Relaxed structures from a DFT study of acetic acid adsorbed on AlN(0001), with NH2 on three in four of the top Al atoms and NH3 on the rest

They can include metastable forms and reference structures, such as a clean host or a free molecule. Learned potentials proposed many of the starting structures, and made any amorphous part.

A slab (Al48C2H40N60O2), relaxed in r2SCAN+rVV10 with the first 57 atoms held:
152
Lattice="10.7517 0 0 -5.3759 9.3113 0 0 0 33" pbc="T T F"
H 1.787 0.009 5
H -0.886 1.552 5
H 1.786 3.095 5
H 7.163 3.113 5
H 4.49 4.656 5
H 1.787 6.216 5
H 7.163 6.199 5
H -0.885 7.759 5
H 1.787 9.303 5
N 7.169 0.002 6.022
N 4.48 1.552 6.023
N 9.854 1.552 6.022
N 1.793 3.106 6.022
N 7.169 3.103 6.022
N -0.896 4.656 6.023
N 4.478 4.656 6.022
N -3.583 6.209 6.023
N 1.793 6.206 6.022
N -0.897 7.76 6.023
N 4.48 7.759 6.023
N -3.583 9.31 6.023
Al 3.621 0.063 6.587
Al 0.896 1.552 6.617
Al 6.199 1.552 6.587
Al 3.62 3.041 6.587
Al -1.755 3.167 6.587
Al 0.823 4.656 6.587
Al 6.272 4.656 6.617
Al -1.755 6.144 6.587
Al 3.62 6.271 6.587
Al 0.896 7.76 6.617
Al 6.199 7.759 6.587
Al 3.621 9.248 6.587
N 3.584 0 8.482
N 8.96 0 8.482
N 0.896 1.552 8.482
N 6.272 1.552 8.482
N -1.792 3.104 8.482
N 3.584 3.104 8.482
N 0.896 4.656 8.482
N 6.272 4.656 8.482
N -1.792 6.207 8.482
N 3.584 6.207 8.482
N -4.48 7.759 8.482
N 0.896 7.759 8.482
Al 1.792 0 9.07
Al 7.168 0 9.07
Al -0.896 1.552 9.07
Al 4.48 1.552 9.07
Al 1.792 3.104 9.07
Al 7.168 3.104 9.07
Al -0.896 4.656 9.07
Al 4.48 4.656 9.07
Al -3.584 6.207 9.07
Al 1.792 6.207 9.07
Al -0.896 7.759 9.07
Al 4.48 7.759 9.07
N 1.791 0.006 10.946
N 4.484 4.652 10.95
N 7.162 6.203 10.947
N -0.89 7.757 10.947
N -0.892 1.549 10.951
N 4.481 1.553 10.958
N 1.786 3.103 10.95
N 7.169 3.11 10.951
N -0.895 4.654 10.957
N 1.794 6.212 10.951
N 4.479 7.758 10.959
N 1.788 9.309 10.95
Al 8.954 0.003 11.566
Al 0.895 1.553 11.58
Al 6.28 1.556 11.563
Al 3.575 3.108 11.564
Al 8.96 3.097 11.568
Al 0.902 4.661 11.567
Al 6.269 4.654 11.585
Al -1.798 6.211 11.555
Al 3.585 6.198 11.567
Al -4.473 7.762 11.556
Al 0.898 7.759 11.582
Al -1.792 9.304 11.552
N 6.279 1.564 13.444
N 3.564 3.1 13.447
N -1.804 6.212 13.43
N 3.596 6.191 13.45
N -4.469 7.77 13.435
N -1.789 9.3 13.431
N 3.573 9.308 13.45
N 0.897 1.549 13.459
N -1.783 3.095 13.452
N 0.9 4.674 13.45
N 6.267 4.655 13.464
N 0.898 7.759 13.461
Al 4.48 1.55 13.954
Al -0.899 4.663 13.975
Al 4.486 7.756 13.967
Al 1.807 0.008 14.057
Al 7.156 0.005 14.086
Al 9.858 1.537 14.089
Al 1.768 3.108 14.084
Al 7.178 3.113 14.09
Al 4.481 4.63 14.095
Al 1.808 6.223 14.085
Al 7.161 6.211 14.066
Al -0.895 7.748 14.067
N 7.008 0.057 15.93
N 9.913 1.382 15.933
N 4.461 1.462 15.877
N 1.569 3.171 15.914
N 7.295 3.209 15.932
N 4.517 4.441 15.931
N -0.943 4.744 15.904
N 7.037 6.232 15.927
N 1.952 6.357 15.928
N -0.848 7.626 15.923
N 4.53 7.731 15.901
N 1.818 0.01 15.954
H 0.95 0.505 16.188
H 5.257 0.873 16.169
H 3.587 1.028 16.187
H -1.847 4.368 16.215
H 7.019 5.262 16.239
H -0.86 5.748 16.177
H 5.344 7.16 16.199
H 3.641 7.333 16.228
H -3.755 8.357 16.221
H 4.631 8.696 16.235
H 4.547 2.397 16.282
H 1.752 4.079 16.323
H -0.176 4.177 16.278
H -0.04 8.142 16.264
H 7.211 0.916 16.42
H -0.3 2.075 16.44
H 7.971 2.647 16.427
H 3.699 4.119 16.431
H 2.587 5.723 16.393
H -2.922 6.623 16.424
H -1.629 8.025 16.428
H 9.09 1.122 16.454
H 6.446 3.301 16.474
H 5.039 5.064 16.532
H 1.128 6.479 16.503
H 1.961 8.572 16.46
H 1.942 2.494 16.568
H 2.45 0.16 17.513
O 2.788 0.023 18.471
O 3.026 2.253 18.454
C 3.118 1.182 19.025
C 3.617 1.024 20.432
H 4.428 0.296 20.459
H 3.952 1.981 20.819
H 2.815 0.63 21.057

A slab (Al48C2H40N60O2), relaxed in r2SCAN+rVV10 with the first 57 atoms held:
152
Lattice="10.7517 0 0 -5.3759 9.3113 0 0 0 33" pbc="T T F"
H 1.787 0.009 5
H -0.886 1.552 5
H 1.786 3.095 5
H 7.163 3.113 5
H 4.49 4.656 5
H 1.787 6.216 5
H 7.163 6.199 5
H -0.885 7.759 5
H 1.787 9.303 5
N 7.169 0.002 6.022
N 4.48 1.552 6.023
N 9.854 1.552 6.022
N 1.793 3.106 6.022
N 7.169 3.103 6.022
N -0.896 4.656 6.023
N 4.478 4.656 6.022
N -3.583 6.209 6.023
N 1.793 6.206 6.022
N -0.897 7.76 6.023
N 4.48 7.759 6.023
N -3.583 9.31 6.023
Al 3.621 0.063 6.587
Al 0.896 1.552 6.617
Al 6.199 1.552 6.587
Al 3.62 3.041 6.587
Al -1.755 3.167 6.587
Al 0.823 4.656 6.587
Al 6.272 4.656 6.617
Al -1.755 6.144 6.587
Al 3.62 6.271 6.587
Al 0.896 7.76 6.617
Al 6.199 7.759 6.587
Al 3.621 9.248 6.587
N 3.584 0 8.482
N 8.96 0 8.482
N 0.896 1.552 8.482
N 6.272 1.552 8.482
N -1.792 3.104 8.482
N 3.584 3.104 8.482
N 0.896 4.656 8.482
N 6.272 4.656 8.482
N -1.792 6.207 8.482
N 3.584 6.207 8.482
N -4.48 7.759 8.482
N 0.896 7.759 8.482
Al 1.792 0 9.07
Al 7.168 0 9.07
Al -0.896 1.552 9.07
Al 4.48 1.552 9.07
Al 1.792 3.104 9.07
Al 7.168 3.104 9.07
Al -0.896 4.656 9.07
Al 4.48 4.656 9.07
Al -3.584 6.207 9.07
Al 1.792 6.207 9.07
Al -0.896 7.759 9.07
Al 4.48 7.759 9.07
N 1.79 0.006 10.947
N -0.89 1.552 10.949
N 7.166 3.11 10.949
N 7.163 6.204 10.947
N -0.89 7.758 10.948
N 1.79 9.306 10.948
N 4.479 1.553 10.955
N 1.79 3.103 10.954
N -0.895 4.656 10.957
N 4.482 4.654 10.953
N 1.791 6.21 10.953
N 4.479 7.757 10.958
Al 8.957 0.005 11.557
Al 0.897 1.553 11.581
Al 6.278 1.552 11.556
Al 3.581 3.107 11.569
Al 8.957 3.1 11.56
Al 0.9 4.659 11.571
Al 6.27 4.657 11.583
Al -1.797 6.213 11.559
Al 3.581 6.2 11.57
Al -4.473 7.762 11.557
Al 0.897 7.757 11.585
Al -1.793 9.305 11.557
N 8.96 0.007 13.436
N 6.28 1.551 13.431
N 8.958 3.098 13.44
N -1.803 6.213 13.436
N -4.471 7.767 13.435
N -1.791 9.303 13.434
N 0.897 1.553 13.461
N 3.578 3.099 13.457
N 0.895 4.663 13.457
N 6.268 4.658 13.463
N 3.587 6.2 13.457
N 0.897 7.756 13.465
Al 4.489 1.542 13.976
Al -0.907 4.659 13.979
Al 4.482 7.764 13.967
Al 1.798 0.007 14.07
Al 7.169 0.003 14.079
Al 9.855 1.546 14.067
Al 1.783 3.106 14.083
Al 7.166 3.102 14.071
Al 4.482 4.645 14.092
Al 1.798 6.215 14.1
Al 7.157 6.211 14.071
Al -0.893 7.754 14.07
N 7.092 0.013 15.928
N 1.876 0.092 15.926
N 4.526 1.464 15.912
N 1.637 3.174 15.928
N 7.197 3.156 15.931
N 4.508 4.512 15.939
N -1.008 4.725 15.918
N 1.869 6.282 15.939
N 7.044 6.254 15.932
N -0.89 7.658 15.931
N 4.555 7.827 15.894
N -0.878 1.598 15.955
H -0.076 2.22 16.133
H 5.375 0.926 16.185
H 3.666 0.986 16.228
H 6.321 3.587 16.23
H -1.891 4.269 16.209
H -0.997 5.727 16.194
H 5.397 7.301 16.197
H 4.629 8.806 16.189
H 1.184 0.697 16.348
H 9.072 2.145 16.264
H 4.586 2.41 16.294
H 1.737 4.105 16.315
H -0.221 4.234 16.341
H 7.016 5.327 16.34
H 3.715 7.456 16.336
H -0.07 8.102 16.332
H 1.793 8.365 16.263
H 7.175 2.251 16.387
H 3.654 4.212 16.387
H -2.911 6.689 16.384
H -1.661 8.163 16.355
H -3.608 8.525 16.418
H 7.824 0.478 16.451
H 4.952 5.212 16.518
H 2.608 5.84 16.462
H 1.071 6.426 16.541
H 2.067 2.507 16.554
H 10.128 0.989 17.538
O -0.304 0.81 18.489
O 3.378 8.648 18.523
C 4.312 9.197 19.073
H 5.779 8.548 20.475
C 4.749 8.909 20.48
H 4.096 8.169 20.929
H 10.114 0.518 21.066

A slab (Al48C2H40N60O2), relaxed in r2SCAN+rVV10 with the first 57 atoms held:
152
Lattice="10.7517 0 0 -5.3759 9.3113 0 0 0 33" pbc="T T F"
H 1.787 0.009 5
H -0.886 1.552 5
H 1.786 3.095 5
H 7.163 3.113 5
H 4.49 4.656 5
H 1.787 6.216 5
H 7.163 6.199 5
H -0.885 7.759 5
H 1.787 9.303 5
N 7.169 0.002 6.022
N 4.48 1.552 6.023
N 9.854 1.552 6.022
N 1.793 3.106 6.022
N 7.169 3.103 6.022
N -0.896 4.656 6.023
N 4.478 4.656 6.022
N -3.583 6.209 6.023
N 1.793 6.206 6.022
N -0.897 7.76 6.023
N 4.48 7.759 6.023
N -3.583 9.31 6.023
Al 3.621 0.063 6.587
Al 0.896 1.552 6.617
Al 6.199 1.552 6.587
Al 3.62 3.041 6.587
Al -1.755 3.167 6.587
Al 0.823 4.656 6.587
Al 6.272 4.656 6.617
Al -1.755 6.144 6.587
Al 3.62 6.271 6.587
Al 0.896 7.76 6.617
Al 6.199 7.759 6.587
Al 3.621 9.248 6.587
N 3.584 0 8.482
N 8.96 0 8.482
N 0.896 1.552 8.482
N 6.272 1.552 8.482
N -1.792 3.104 8.482
N 3.584 3.104 8.482
N 0.896 4.656 8.482
N 6.272 4.656 8.482
N -1.792 6.207 8.482
N 3.584 6.207 8.482
N -4.48 7.759 8.482
N 0.896 7.759 8.482
Al 1.792 0 9.07
Al 7.168 0 9.07
Al -0.896 1.552 9.07
Al 4.48 1.552 9.07
Al 1.792 3.104 9.07
Al 7.168 3.104 9.07
Al -0.896 4.656 9.07
Al 4.48 4.656 9.07
Al -3.584 6.207 9.07
Al 1.792 6.207 9.07
Al -0.896 7.759 9.07
Al 4.48 7.759 9.07
N 1.792 0.007 10.947
N 1.795 6.213 10.95
N 7.162 6.204 10.947
N -0.89 7.757 10.947
N -0.891 1.548 10.95
N 4.479 1.553 10.959
N 1.787 3.102 10.95
N 7.167 3.109 10.95
N -0.895 4.655 10.958
N 4.484 4.652 10.951
N 4.48 7.759 10.958
N 1.788 9.31 10.951
Al 8.955 0.002 11.567
Al 0.896 1.553 11.585
Al 6.277 1.556 11.565
Al 3.575 3.108 11.567
Al 8.959 3.094 11.561
Al 0.905 4.661 11.562
Al 6.271 4.655 11.585
Al -1.8 6.212 11.552
Al 3.587 6.2 11.568
Al -4.472 7.764 11.558
Al 0.899 7.759 11.578
Al -1.793 9.305 11.557
N 6.275 1.563 13.449
N -1.786 3.092 13.441
N 0.902 4.677 13.445
N -1.805 6.21 13.429
N -4.468 7.772 13.433
N -1.786 9.296 13.436
N 0.896 1.553 13.463
N 3.563 3.101 13.45
N 6.271 4.655 13.464
N 3.598 6.196 13.453
N 0.897 7.758 13.457
N 3.572 9.307 13.451
Al -0.9 4.658 13.949
Al 4.475 1.549 13.969
Al -0.895 7.741 14.048
Al 4.491 7.76 13.977
Al 1.803 0.005 14.08
Al 7.155 0.005 14.083
Al 9.857 1.539 14.087
Al 1.766 3.112 14.087
Al 7.179 3.113 14.085
Al 4.484 4.635 14.088
Al 1.81 6.226 14.082
Al 7.156 6.217 14.078
N 6.99 0.057 15.927
N 1.871 0.179 15.923
N 9.87 1.396 15.929
N 4.414 1.543 15.902
N 1.56 3.203 15.924
N 7.295 3.22 15.93
N 4.523 4.454 15.932
N -0.962 4.705 15.875
N 7 6.221 15.917
N 1.938 6.377 15.921
N -0.846 7.736 15.938
N 4.582 7.757 15.906
H -0.032 8.336 16.129
H 1.006 0.629 16.218
H 3.492 1.138 16.174
H 4.515 2.518 16.216
H -0.176 4.159 16.244
H -1.862 4.294 16.167
H -0.92 5.677 16.187
H 5.399 7.163 16.168
H 4.726 8.72 16.229
H 5.181 0.976 16.268
H 7.128 5.286 16.292
H 3.705 7.385 16.279
H -1.639 8.279 16.27
H 7.144 0.93 16.409
H 9.047 1.073 16.415
H 7.929 2.613 16.428
H 1.761 4.084 16.376
H 3.665 4.246 16.423
H 2.592 5.782 16.409
H -0.389 2.083 16.482
H 1.864 2.443 16.517
H 6.442 3.353 16.457
H 5.076 5.104 16.476
H 1.135 6.525 16.516
H -3.226 6.838 16.522
H 1.979 8.596 16.47
H -3.379 8.74 16.591
H -0.8 7.088 17.412
O -0.75 6.739 18.391
O -2.748 7.752 18.51
C -1.846 7.119 19.032
H -1.808 5.596 20.519
C -1.86 6.684 20.469
H -2.763 7.037 20.958
H -0.977 7.069 20.98

A slab (Al48C2H40N60O2), relaxed in r2SCAN+rVV10 with the first 57 atoms held:
152
Lattice="10.7517 0 0 -5.3759 9.3113 0 0 0 33" pbc="T T F"
H 1.787 0.009 5
H -0.886 1.552 5
H 1.786 3.095 5
H 7.163 3.113 5
H 4.49 4.656 5
H 1.787 6.216 5
H 7.163 6.199 5
H -0.885 7.759 5
H 1.787 9.303 5
N 7.169 0.002 6.022
N 4.48 1.552 6.023
N 9.854 1.552 6.022
N 1.793 3.106 6.022
N 7.169 3.103 6.022
N -0.896 4.656 6.023
N 4.478 4.656 6.022
N -3.583 6.209 6.023
N 1.793 6.206 6.022
N -0.897 7.76 6.023
N 4.48 7.759 6.023
N -3.583 9.31 6.023
Al 3.621 0.063 6.587
Al 0.896 1.552 6.617
Al 6.199 1.552 6.587
Al 3.62 3.041 6.587
Al -1.755 3.167 6.587
Al 0.823 4.656 6.587
Al 6.272 4.656 6.617
Al -1.755 6.144 6.587
Al 3.62 6.271 6.587
Al 0.896 7.76 6.617
Al 6.199 7.759 6.587
Al 3.621 9.248 6.587
N 3.584 0 8.482
N 8.96 0 8.482
N 0.896 1.552 8.482
N 6.272 1.552 8.482
N -1.792 3.104 8.482
N 3.584 3.104 8.482
N 0.896 4.656 8.482
N 6.272 4.656 8.482
N -1.792 6.207 8.482
N 3.584 6.207 8.482
N -4.48 7.759 8.482
N 0.896 7.759 8.482
Al 1.792 0 9.07
Al 7.168 0 9.07
Al -0.896 1.552 9.07
Al 4.48 1.552 9.07
Al 1.792 3.104 9.07
Al 7.168 3.104 9.07
Al -0.896 4.656 9.07
Al 4.48 4.656 9.07
Al -3.584 6.207 9.07
Al 1.792 6.207 9.07
Al -0.896 7.759 9.07
Al 4.48 7.759 9.07
N 1.791 0.007 10.946
N -0.892 1.549 10.95
N 1.794 6.212 10.949
N 7.162 6.202 10.946
N -0.89 7.758 10.947
N 7.163 -0.001 10.951
N 4.48 1.554 10.958
N 1.788 3.103 10.951
N 7.167 3.108 10.952
N -0.895 4.654 10.957
N 4.483 4.651 10.953
N 4.479 7.758 10.956
Al 8.954 0.003 11.565
Al 0.895 1.554 11.581
Al 6.276 1.555 11.57
Al 3.577 3.106 11.572
Al 8.959 3.095 11.564
Al 0.904 4.661 11.564
Al 6.27 4.654 11.586
Al -1.798 6.211 11.55
Al 3.585 6.199 11.566
Al -4.474 7.762 11.553
Al 0.899 7.76 11.579
Al -1.792 9.308 11.555
N -1.786 3.094 13.446
N 0.901 4.675 13.447
N -1.803 6.21 13.428
N -4.47 7.766 13.428
N -1.789 9.301 13.433
N 3.575 9.307 13.445
N 0.895 1.555 13.458
N 6.274 1.562 13.456
N 3.566 3.099 13.458
N 6.27 4.656 13.466
N 3.595 6.195 13.45
N 0.897 7.758 13.456
Al 4.478 1.544 13.989
Al -0.9 4.66 13.959
Al -0.897 7.745 14.042
Al 4.488 7.759 13.971
Al 1.796 0.005 14.062
Al 7.16 0.006 14.089
Al 9.858 1.539 14.086
Al 1.766 3.111 14.086
Al 7.178 3.112 14.092
Al 4.483 4.637 14.087
Al 1.807 6.225 14.082
Al 7.159 6.214 14.069
N 7.034 0.031 15.921
N 1.853 0.114 15.921
N 9.856 1.372 15.926
N 4.381 1.538 15.924
N 1.558 3.18 15.924
N 7.288 3.225 15.937
N 4.527 4.477 15.932
N -0.96 4.709 15.891
N 7.054 6.244 15.929
N 1.932 6.358 15.922
N -0.871 7.755 15.928
N 4.579 7.756 15.902
H -0.036 8.334 16.104
H 1.005 0.592 16.222
H 3.461 1.133 16.192
H 4.47 2.508 16.246
H -0.174 4.154 16.249
H -1.86 4.294 16.183
H -0.908 5.679 16.212
H 5.413 7.198 16.18
H -1.631 8.353 16.245
H 4.683 8.732 16.211
H 7.104 5.287 16.274
H 3.711 7.363 16.272
H 5.104 0.976 16.374
H 8.995 1.059 16.354
H 7.881 2.577 16.432
H 6.422 3.353 16.445
H 1.768 4.052 16.389
H 3.677 4.25 16.428
H 2.591 5.761 16.402
H -2.94 6.721 16.404
H -3.548 8.55 16.428
H 7.027 0.863 16.489
H -0.443 2.068 16.502
H 1.834 2.414 16.522
H 5.074 5.116 16.493
H 1.134 6.501 16.524
H 1.938 8.544 16.472
H -0.657 7.249 17.491
O -0.454 7.018 18.47
O -0.215 9.249 18.607
C -0.191 8.15 19.124
H 1.013 7.255 20.639
C 0.141 7.907 20.568
H -0.686 7.385 21.052
H 0.336 8.849 21.07

A slab (Al48C2H40N60O2), relaxed in r2SCAN+rVV10 with the first 57 atoms held:
152
Lattice="10.7517 0 0 -5.3759 9.3113 0 0 0 33" pbc="T T F"
H 1.787 0.009 5
H -0.886 1.552 5
H 1.786 3.095 5
H 7.163 3.113 5
H 4.49 4.656 5
H 1.787 6.216 5
H 7.163 6.199 5
H -0.885 7.759 5
H 1.787 9.303 5
N 7.169 0.002 6.022
N 4.48 1.552 6.023
N 9.854 1.552 6.022
N 1.793 3.106 6.022
N 7.169 3.103 6.022
N -0.896 4.656 6.023
N 4.478 4.656 6.022
N -3.583 6.209 6.023
N 1.793 6.206 6.022
N -0.897 7.76 6.023
N 4.48 7.759 6.023
N -3.583 9.31 6.023
Al 3.621 0.063 6.587
Al 0.896 1.552 6.617
Al 6.199 1.552 6.587
Al 3.62 3.041 6.587
Al -1.755 3.167 6.587
Al 0.823 4.656 6.587
Al 6.272 4.656 6.617
Al -1.755 6.144 6.587
Al 3.62 6.271 6.587
Al 0.896 7.76 6.617
Al 6.199 7.759 6.587
Al 3.621 9.248 6.587
N 3.584 0 8.482
N 8.96 0 8.482
N 0.896 1.552 8.482
N 6.272 1.552 8.482
N -1.792 3.104 8.482
N 3.584 3.104 8.482
N 0.896 4.656 8.482
N 6.272 4.656 8.482
N -1.792 6.207 8.482
N 3.584 6.207 8.482
N -4.48 7.759 8.482
N 0.896 7.759 8.482
Al 1.792 0 9.07
Al 7.168 0 9.07
Al -0.896 1.552 9.07
Al 4.48 1.552 9.07
Al 1.792 3.104 9.07
Al 7.168 3.104 9.07
Al -0.896 4.656 9.07
Al 4.48 4.656 9.07
Al -3.584 6.207 9.07
Al 1.792 6.207 9.07
Al -0.896 7.759 9.07
Al 4.48 7.759 9.07
N -0.894 1.552 10.948
N 1.789 3.106 10.948
N 7.164 6.201 10.945
N -0.889 7.758 10.948
N 1.792 0.005 10.951
N 4.482 1.554 10.957
N 7.168 3.108 10.952
N -0.894 4.657 10.959
N 4.484 4.65 10.951
N 1.79 6.212 10.952
N 4.476 7.756 10.954
N 1.787 9.309 10.952
Al 6.273 7.753 11.544
Al 8.953 0.003 11.559
Al 0.894 1.561 11.565
Al 6.278 1.556 11.572
Al 3.578 3.105 11.57
Al 8.959 3.102 11.567
Al 0.902 4.66 11.572
Al 6.272 4.654 11.587
Al -1.797 6.213 11.562
Al 3.581 6.195 11.565
Al 0.897 7.759 11.591
Al -1.784 9.306 11.551
N 8.955 -0.001 13.439
N 0.896 1.555 13.441
N -1.804 6.215 13.437
N 3.592 6.189 13.445
N -4.479 7.76 13.422
N -1.79 9.303 13.435
N 6.274 1.562 13.455
N -1.782 3.1 13.452
N 3.567 3.094 13.453
N 0.902 4.665 13.458
N 6.272 4.657 13.465
N 0.898 7.761 13.471
Al 1.797 0 13.962
Al 4.472 1.543 13.998
Al -0.898 4.667 13.987
Al 4.476 7.754 13.961
Al 7.165 0.006 14.088
Al 9.856 1.543 14.069
Al 1.775 3.103 14.094
Al 7.178 3.115 14.093
Al 4.485 4.632 14.089
Al 1.805 6.217 14.092
Al 7.164 6.212 14.082
Al -0.897 7.749 14.097
N 7.083 0.043 15.93
N 9.943 1.383 15.915
N 4.603 1.544 15.915
N 1.598 3.131 15.931
N 7.349 3.207 15.929
N 4.523 4.435 15.922
N -0.934 4.778 15.915
N 6.991 6.224 15.927
N 1.938 6.328 15.935
N -0.823 7.648 15.928
N 4.484 7.677 15.896
N -3.754 9.28 15.861
H 0.696 0.427 16.031
H 5.44 0.974 16.124
H 4.797 2.528 16.154
H -1.843 4.425 16.236
H 7.011 5.258 16.244
H -0.835 5.789 16.166
H 5.299 7.094 16.182
H 3.588 7.244 16.172
H -3.816 8.34 16.243
H -0.182 4.216 16.316
H -0.054 8.213 16.279
H 4.545 8.603 16.314
H 9.132 1.081 16.434
H -0.299 2.095 16.425
H 8.066 2.656 16.378
H 1.743 4.04 16.351
H 3.696 4.105 16.399
H 2.53 5.684 16.439
H 7.295 0.873 16.462
H 6.55 3.291 16.54
H 5.034 5.062 16.527
H 1.106 6.52 16.479
H 1.948 8.526 16.457
H 2.258 0.426 16.551
H 3.886 1.231 16.59
H 1.938 2.447 16.598
H -3.15 6.707 16.579
H -1.584 7.817 16.584
O 2.898 0.992 18.014
O -2.674 8.083 18.248
C -2.569 9.235 18.716
C 2.835 0.117 20.218
H 3.812 0.509 20.508
H 2.097 0.865 20.511
H -2.724 8.492 20.739

A slab (Al48H36N60), relaxed in r2SCAN+rVV10 with the first 57 atoms held:
144
Lattice="10.7517 0 0 -5.3759 9.3113 0 0 0 29" pbc="T T F"
H 1.787 0.009 5
H -0.886 1.552 5
H 1.786 3.095 5
H 7.163 3.113 5
H 4.49 4.656 5
H 1.787 6.216 5
H 7.163 6.199 5
H -0.885 7.759 5
H 1.787 9.303 5
N 7.169 0.002 6.022
N 4.48 1.552 6.023
N 9.854 1.552 6.022
N 1.793 3.106 6.022
N 7.169 3.103 6.022
N -0.896 4.656 6.023
N 4.478 4.656 6.022
N -3.583 6.209 6.023
N 1.793 6.206 6.022
N -0.897 7.76 6.023
N 4.48 7.759 6.023
N -3.583 9.31 6.023
Al 3.621 0.063 6.587
Al 0.896 1.552 6.617
Al 6.199 1.552 6.587
Al 3.62 3.041 6.587
Al -1.755 3.167 6.587
Al 0.823 4.656 6.587
Al 6.272 4.656 6.617
Al -1.755 6.144 6.587
Al 3.62 6.271 6.587
Al 0.896 7.76 6.617
Al 6.199 7.759 6.587
Al 3.621 9.248 6.587
N 3.584 0 8.482
N 8.96 0 8.482
N 0.896 1.552 8.482
N 6.272 1.552 8.482
N -1.792 3.104 8.482
N 3.584 3.104 8.482
N 0.896 4.656 8.482
N 6.272 4.656 8.482
N -1.792 6.207 8.482
N 3.584 6.207 8.482
N -4.48 7.759 8.482
N 0.896 7.759 8.482
Al 1.792 0 9.07
Al 7.168 0 9.07
Al -0.896 1.552 9.07
Al 4.48 1.552 9.07
Al 1.792 3.104 9.07
Al 7.168 3.104 9.07
Al -0.896 4.656 9.07
Al 4.48 4.656 9.07
Al -3.584 6.207 9.07
Al 1.792 6.207 9.07
Al -0.896 7.759 9.07
Al 4.48 7.759 9.07
N 1.791 0.007 10.945
N 7.163 6.203 10.945
N -0.889 7.757 10.945
N -0.892 1.549 10.951
N 4.481 1.554 10.958
N 1.787 3.103 10.951
N 7.169 3.108 10.952
N -0.894 4.655 10.958
N 4.484 4.652 10.951
N 1.794 6.213 10.951
N 4.478 7.759 10.958
N 1.788 9.31 10.951
Al 8.954 0.003 11.567
Al 0.896 1.554 11.582
Al 6.278 1.556 11.567
Al 3.576 3.107 11.566
Al 8.961 3.097 11.567
Al 0.903 4.662 11.567
Al 6.271 4.654 11.582
Al -1.797 6.212 11.553
Al 3.586 6.199 11.567
Al -4.473 7.763 11.553
Al 0.898 7.76 11.582
Al -1.792 9.304 11.552
N -1.804 6.212 13.428
N -4.469 7.769 13.428
N -1.788 9.299 13.427
N 0.897 1.554 13.461
N 6.276 1.564 13.451
N -1.782 3.096 13.451
N 3.565 3.099 13.452
N 0.903 4.676 13.452
N 6.271 4.655 13.461
N 3.599 6.193 13.452
N 0.899 7.759 13.461
N 3.573 9.308 13.451
Al 4.475 1.545 13.969
Al -0.899 4.665 13.97
Al 4.491 7.759 13.969
Al 1.802 0.005 14.063
Al 7.156 0.005 14.088
Al 9.859 1.538 14.089
Al 1.769 3.111 14.084
Al 7.179 3.114 14.088
Al 4.487 4.632 14.085
Al 1.811 6.226 14.085
Al 7.16 6.214 14.063
Al -0.896 7.75 14.063
N 1.88 0.104 15.924
N 7.006 0.058 15.932
N 9.892 1.385 15.932
N 4.423 1.468 15.9
N 1.581 3.167 15.927
N 7.301 3.218 15.932
N 4.536 4.441 15.928
N -0.938 4.752 15.901
N 7.039 6.231 15.924
N 1.953 6.364 15.927
N -0.847 7.637 15.923
N 4.586 7.753 15.9
H 1.029 0.566 16.241
H 5.211 0.886 16.211
H 3.519 1.026 16.173
H -1.837 4.362 16.212
H 7.066 5.263 16.239
H -0.868 5.757 16.172
H 5.42 7.191 16.174
H -0.021 8.144 16.238
H 4.698 8.727 16.21
H 4.518 2.419 16.268
H -0.163 4.195 16.27
H 3.715 7.362 16.269
H 7.18 0.923 16.42
H 9.06 1.103 16.428
H 7.968 2.639 16.419
H 1.79 4.038 16.394
H 3.68 4.19 16.401
H 2.603 5.751 16.399
H -2.931 6.663 16.401
H -1.611 8.098 16.402
H -3.513 8.522 16.403
H -0.347 2.079 16.462
H 1.892 2.398 16.505
H 6.448 3.308 16.468
H 5.053 5.094 16.502
H 1.132 6.484 16.505
H 1.979 8.584 16.466
